Computed properties of AuGaTe2 (Ibam)

The starting structure is a guess, made by putting other elements into another crystal's structure, and relaxing or resizing it with learned potentials.

The geometry is from r2SCAN+D3(BJ) (VASP, 450 eV cutoff) under symmetry constraints. Single-point runs followed with the hybrid HSE06+D3(BJ) (VASP). Values from rev-vdW-DF2 (VASP) follow a separate relaxation.

Computing times, on virtual CPUs of a shared AMD EPYC server
Method | k-points | One run
r2SCAN+D3(BJ) (VASP) | 5×5×5 | not given
r2SCAN+D3(BJ) (GPAW) | 5×5×5 | 8.3 min on 8 CPUs
rev-vdW-DF2 (VASP) | 5×5×5 | not given
TASK (VASP) | 5×5×5 | not given
SCAN (VASP) | 5×5×5 | not given
HSE06+D3(BJ) (VASP) | 3×3×3 | not given
One run is the wall time to compute the 8-atom cell from scratch, at fixed geometry with those k-points, plus any analysis of its bands, orbitals and charges, which differs between methods. Semilocal runs correct the energies, forces and stresses of HSE06+D3(BJ) (VASP) for a coarse k-mesh, and a single run's time leaves them out.

Spin-orbit coupling is left out of the properties listed below, though the crystal holds Te. The HSE06+D3(BJ) k-mesh is coarse, which can put its gap about 0.1 eV off.

The crystal is orthorhombic (Ibam). Its primitive cell in POSCAR format:
AuGaTe2
1.0
-3.5907 4.821 3.3235
3.5907 -4.821 3.3235
3.5907 4.821 -3.3235
Ga Te Au
2 4 2
Direct
0.25 0.75 0.5
0.75 0.25 0.5
0.3478 0.2015 0.5494
0.6522 0.7985 0.4506
0.1522 0.7015 0.8537
0.8478 0.2985 0.1463
0 0 0
0.5 0.5 0

Ga has 4 Te at 2.65 Å.

Property | r2SCAN+D3(BJ) | HSE06+D3(BJ) | rev-vdW-DF2
Band gap (eV) | 0.03 | 0.43 | 0.00
Formation energy (eV/atom) | −0.269 | n/a | −0.192
Volume per atom (Å³) | 28.77 | n/a | 28.42
Harmonic-mean electron mass (m_e) | n/a | 0.152 | n/a
Harmonic-mean hole mass (m_e) | n/a | 0.28 | n/a

The r2SCAN+D3(BJ) gap is so narrow that the bands may be crossed or inverted. The machine-learned potential PET-OMAD-S+D3(BJ) disagrees on the volume per atom, giving 25.02 Å³.

At 0 K, the machine-learned potential PET-OMAD-S+D3(BJ) finds no imaginary vibration in a supercell of 64 atoms.